Relaxed structures: Zn0.3125Cd0.6875Se/Cd0.25Mg0.75S0.3125Se0.6875 on InP(001)

Each layer is strained to the substrate's lattice, and an alloy is one quasirandom cell.

Bulk Cd0.25Mg0.75S0.3125Se0.6875, strained in its (001) plane (4 Cd, 12 Mg, 5 S and 11 Se atoms), relaxed in r2SCAN+rVV10:
32
Lattice="8.3226 0 0 0 8.3226 0 0 0 11.7884" pbc="T T T"
Mg 4.111 4.177 0.584
Mg 4.2 8.321 0.649
Mg 0.034 4.224 0.651
Cd 8.298 8.248 0.728
Se 6.22 4.174 2.053
S 6.17 8.316 2.105
Se 2.09 4.172 2.164
Se 2.157 8.306 2.203
Cd 6.236 2.04 3.627
Cd 6.221 6.289 3.648
Mg 2.081 2.083 3.653
Mg 2.081 6.231 3.673
Se 0.046 2.056 5.204
Se 4.111 2.062 5.21
Se 0.042 6.27 5.202
Se 4.1 6.259 5.212
Mg 0.103 0 6.748
Mg 0.014 4.163 6.659
Mg 4.146 4.165 6.655
Mg 4.098 8.317 6.723
Se 6.231 4.24 8.111
Se 6.247 8.251 8.116
Se 2.089 4.174 8.177
S 2.108 8.308 8.185
Mg 2.15 2.017 9.573
Cd 6.165 2.086 9.617
Mg 2.095 6.304 9.637
Mg 6.238 6.243 9.702
Se 0.06 2.101 11.034
S 0.02 6.201 10.986
S 4.151 6.27 11.037
S 4.083 2.065 11.088

A superlattice of the two layers (22 Cd, 17 Mg, 6 S, 42 Se and 9 Zn atoms), relaxed in r2SCAN:
96
Lattice="8.3226 0 0 0 8.3226 0 0 0 35.9243" pbc="T T T"
Zn 4.185 0.034 0.736
Zn 8.292 0.027 0.717
Cd 4.201 4.135 0.728
Zn 8.281 4.137 0.718
Se 2.074 0.009 2.022
Se 6.243 0.101 2.134
Se 1.963 4.166 2.107
Se 6.353 4.062 2.237
Cd 2.068 2.061 3.67
Zn 6.268 2.054 3.662
Cd 2.059 6.275 3.664
Cd 6.255 6.272 3.698
Se 4.272 2.082 5.12
Se 8.218 2.065 5.155
Se 0.017 6.237 5.308
Se 4.135 6.24 5.274
Cd 0.016 0.043 6.832
Cd 4.133 0.053 6.819
Cd 0.019 4.098 6.842
Cd 4.138 4.107 6.829
Se 6.24 0.004 8.385
Se 6.238 4.158 8.415
Se 2.068 0.116 8.481
Se 2.08 4.031 8.511
Zn 2.054 2.055 9.993
Cd 6.274 2.066 10
Cd 2.05 6.249 9.979
Cd 6.274 6.257 9.988
Se 4.056 1.968 11.415
Se 0.109 2.082 11.523
Se 4.17 6.348 11.548
Se 8.315 6.236 11.653
Zn 0.006 0.036 12.935
Zn 4.17 0.041 12.927
Zn 0.011 4.121 12.945
Cd 4.173 4.113 12.932
Se 2.092 0.014 14.259
Se 6.246 0.131 14.308
Se 6.355 4.033 14.408
Se 1.984 4.152 14.377
Cd 6.251 6.271 15.819
Cd 2.082 2.041 15.936
Zn 6.267 2.055 15.872
Cd 2.087 6.285 15.895
Se 4.3 2.064 17.377
Se 8.204 2.092 17.382
Se 8.307 6.209 17.469
Se 4.191 6.263 17.479
Mg 4.247 0.028 18.946
Mg 4.176 4.137 18.886
Mg 8.315 4.128 18.92
Cd 8.273 0.016 19.005
S 6.176 0.012 20.439
Se 2.089 4.13 20.395
Se 6.237 4.15 20.396
Se 2.162 0.028 20.451
Mg 2.079 6.23 21.881
Cd 6.234 6.291 21.947
Cd 6.233 2.034 21.977
Mg 2.086 2.091 21.95
Se 0.065 2.06 23.514
Se 4.092 2.062 23.526
Se 0.076 6.266 23.468
Se 4.074 6.259 23.462
Mg 0.025 4.177 24.947
Mg 4.136 4.185 24.929
Mg 0.091 8.31 25.022
Mg 4.076 8.296 25
Se 6.227 4.249 26.373
Se 6.232 8.245 26.383
Se 2.096 4.178 26.456
S 2.095 8.305 26.461
Mg 2.16 2.018 27.836
Cd 6.165 2.091 27.883
Mg 2.097 6.304 27.903
Mg 6.224 6.242 27.972
S 0.018 6.199 29.227
Se 0.071 2.129 29.289
S 4.139 6.264 29.302
S 4.078 2.065 29.361
Mg 4.101 4.181 30.646
Mg 0.042 4.249 30.705
Mg 4.178 8.31 30.698
Cd 8.306 8.255 30.74
Se 6.222 4.188 32.074
S 6.176 8.307 32.1
Se 2.085 4.197 32.248
Se 2.133 8.293 32.258
Cd 6.257 2.034 33.611
Mg 2.049 2.077 33.693
Cd 6.24 6.3 33.668
Mg 2.057 6.252 33.784
Se 4.129 1.967 35.161
Se 0.011 2.082 35.248
Se 4.143 6.36 35.245
Se 8.31 6.246 35.312
